TiFeBC (P4/nmm)

This crystal was modelled from HfFeBC (P4/nmm; itself a constructed crystal) by replacing Hf by Ti.

The geometry is from PBEsol (VASP, 520 eV cutoff) under symmetry constraints. Single-point runs followed with LDA+SOC (VASP).

Computing times, on virtual CPUs of a shared Intel Xeon server
Method | k-points | One run
PBEsol (VASP) | 11×11×5 | not given
LDA+SOC (VASP) | 11×11×5 | not given
MS2 (GPAW) | 11×11×5 | 4.5 min on 4 CPUs
PBEsol+DMFT (w2dynamics) | 14×14×6 | not given
One run is the wall time to compute the 8-atom cell from scratch, at fixed geometry with those k-points, plus any analysis of its bands, orbitals and charges, which differs between methods. DMFT's k-points and times are for primitive cells, which can have fewer atoms, and one run covers its bands and all the iterations of its loop.

The formation energy's elemental references include diamond-cubic C. The anisotropy is the energy with the spins across an axis, as a mean over such directions, less that with them along it. Here that axis is the crystal's main axis of symmetry. It is the spin-orbit part alone, with no dipolar or shape energy, for a perfectly ordered crystal at 0 K, from the magnetic force theorem on a finer k-mesh than the one listed (in the first method, 20×20×9). In tests on 17 metals, PBEsol gave the measured sign for 16, but came within a factor of two for only 10. Bulk TiFeBC was computed with parallel spins. At its relaxed geometry under PBEsol, the lower of two antiparallel starts ends about 25 meV per magnetic atom lower, so the moment, gap and stability given are not the ground state's.

Property | Method and value
Formation energy (eV/atom) | PBEsol gives −0.448
Spin moment per atom (μB) | PBEsol gives 0.32, LDA+SOC gives 0.29
Volume per atom (Å³) | PBEsol gives 9.50
Magnetocrystalline anisotropy (positive for an easy axis), in meV/atom | PBEsol gives 0.047

It has no band gap in PBEsol, and the states at the Fermi level are mainly Fe d and Ti d. Dynamical mean-field theory (PBEsol+DMFT in w2dynamics; U = 6.6 eV and J = 0.82 eV on Fe d; U = 3.7 eV and J = 0.57 eV on Ti d) describes the paramagnet at 600 K. Such results depend on U and J. The paramagnet is a metal whose quasiparticles are damped, so its mass enhancement is rough. It has a mass enhancement of 1.9 and unscreened d moments of up to 0.8 μB.

At 0 K, the machine-learned potential MACE-MPA-0 finds it unstable, with imaginary vibration in a supercell of 32 atoms (down to 58i cm⁻¹).

The crystal is tetragonal (P4/nmm). Its primitive cell in JSON:
{"lattice_angstrom": [[-3.1833, 0.0, 0.0], [0.0, -3.1833, 0.0], [0.0, 0.0, 7.503]], "species": ["B", "B", "C", "C", "Fe", "Fe", "Ti", "Ti"], "fractional": [[0.5, 0.0, 0.8256], [0.0, 0.5, 0.1744], [0.5, 0.0, 0.6238], [0.0, 0.5, 0.3762], [0.0, 0.0, 0.0], [0.5, 0.5, 0.0], [0.5, 0.0, 0.3556], [0.0, 0.5, 0.6444]]}